Relaxed structures: Fm-3m LuS(100) on Pa-3 FeS2(100)

2 cells of LuS(100) on 1 of FeS2(100), with [010] along [010]; the film is strained by +0.9% and +0.9% in the plane and +0.0% along its normal. The learned potential PET-MAD placed the film on the substrate, for up to three pairs of terminations. DFT then relaxed up to 6 Å on each side of the interface, with the rest of the substrate held and the rest of the film rigid, and the same atoms of each slab alone.

The interface (18 Fe, 10 Lu and 46 S atoms), relaxed in r2SCAN+rVV10:
74
Lattice="5.3892 0 0 0 5.3892 0 0 0 50.4" pbc="T T F"
S 4.743 2.061 7.13
S 3.337 4.755 7.133
Fe 5.34 0.066 7.85
Fe 2.745 2.758 7.851
S 2.064 0.661 8.27
S 0.63 3.357 8.267
S 4.77 0.629 9.802
S 3.316 3.322 9.802
Fe 5.384 2.689 10.413
Fe 2.704 5.382 10.414
S 2.068 2.064 11.029
S 0.629 4.759 11.029
S 4.77 2.075 12.473
S 3.314 4.77 12.473
Fe 0 0 13.092
Fe 2.695 2.695 13.092
S 2.075 0.619 13.712
S 0.619 3.314 13.712
S 4.77 0.619 15.168
S 3.314 3.314 15.168
Fe 2.695 0 15.787
Fe 0 2.695 15.787
S 2.075 2.075 16.406
S 0.619 4.77 16.406
S 4.77 2.075 17.863
S 3.314 4.77 17.863
Fe 0 0 18.482
Fe 2.695 2.695 18.482
S 2.075 0.619 19.101
S 0.619 3.314 19.101
S 4.77 0.619 20.557
S 3.314 3.314 20.557
Fe 2.695 0 21.176
Fe 0 2.695 21.176
S 2.075 2.075 21.795
S 0.619 4.77 21.795
S 4.77 2.075 23.252
S 3.314 4.77 23.252
Fe 0 0 23.871
Fe 2.695 2.695 23.871
S 2.075 0.619 24.49
S 0.619 3.314 24.49
S 4.77 0.617 25.937
S 3.313 3.319 25.94
Fe 5.383 2.688 26.576
Fe 2.699 5.384 26.56
S 2.06 2.063 27.169
S 0.628 4.777 27.177
S 4.674 2.017 28.642
S 3.361 4.757 28.683
Fe 2.676 2.704 29.208
Fe 0.028 0.025 29.254
S 2.034 0.695 29.868
S 0.744 3.444 29.895
Lu 4.232 1.78 31.331
Lu 1.38 4.629 32.063
S 4.069 4.563 32.576
S 1.391 1.897 32.702
Lu 1.365 1.87 35.249
S 1.37 4.567 35.205
Lu 4.067 4.569 35.192
S 4.062 1.873 35.261
S 1.369 1.867 37.934
Lu 4.064 1.867 37.934
Lu 1.369 4.562 37.934
S 4.064 4.562 37.934
Lu 1.37 1.868 40.625
S 4.064 1.869 40.566
S 1.37 4.564 40.566
Lu 4.065 4.563 40.625
Lu 4.066 1.867 43.125
Lu 1.371 4.562 43.125
S 1.372 1.868 43.432
S 4.067 4.563 43.432

The strained slab of Fm-3m LuS(100) alone (10 Lu and 10 S atoms), relaxed in r2SCAN+rVV10:
20
Lattice="5.3892 0 0 0 5.3892 0 0 0 24" pbc="T T F"
S 1.315 1.832 6.494
S 4.01 4.526 6.494
Lu 4.01 1.832 6.874
Lu 1.315 4.527 6.874
Lu 1.316 1.833 9.269
Lu 4.01 4.528 9.269
S 4.01 1.834 9.41
S 1.315 4.528 9.41
S 1.316 1.834 12.002
Lu 4.01 1.834 12.002
Lu 1.316 4.528 12.002
S 4.01 4.528 12.002
S 4.011 1.835 14.634
S 1.316 4.53 14.634
Lu 1.317 1.835 14.693
Lu 4.011 4.529 14.693
Lu 4.012 1.833 17.193
Lu 1.318 4.528 17.193
S 1.318 1.834 17.5
S 4.013 4.529 17.5
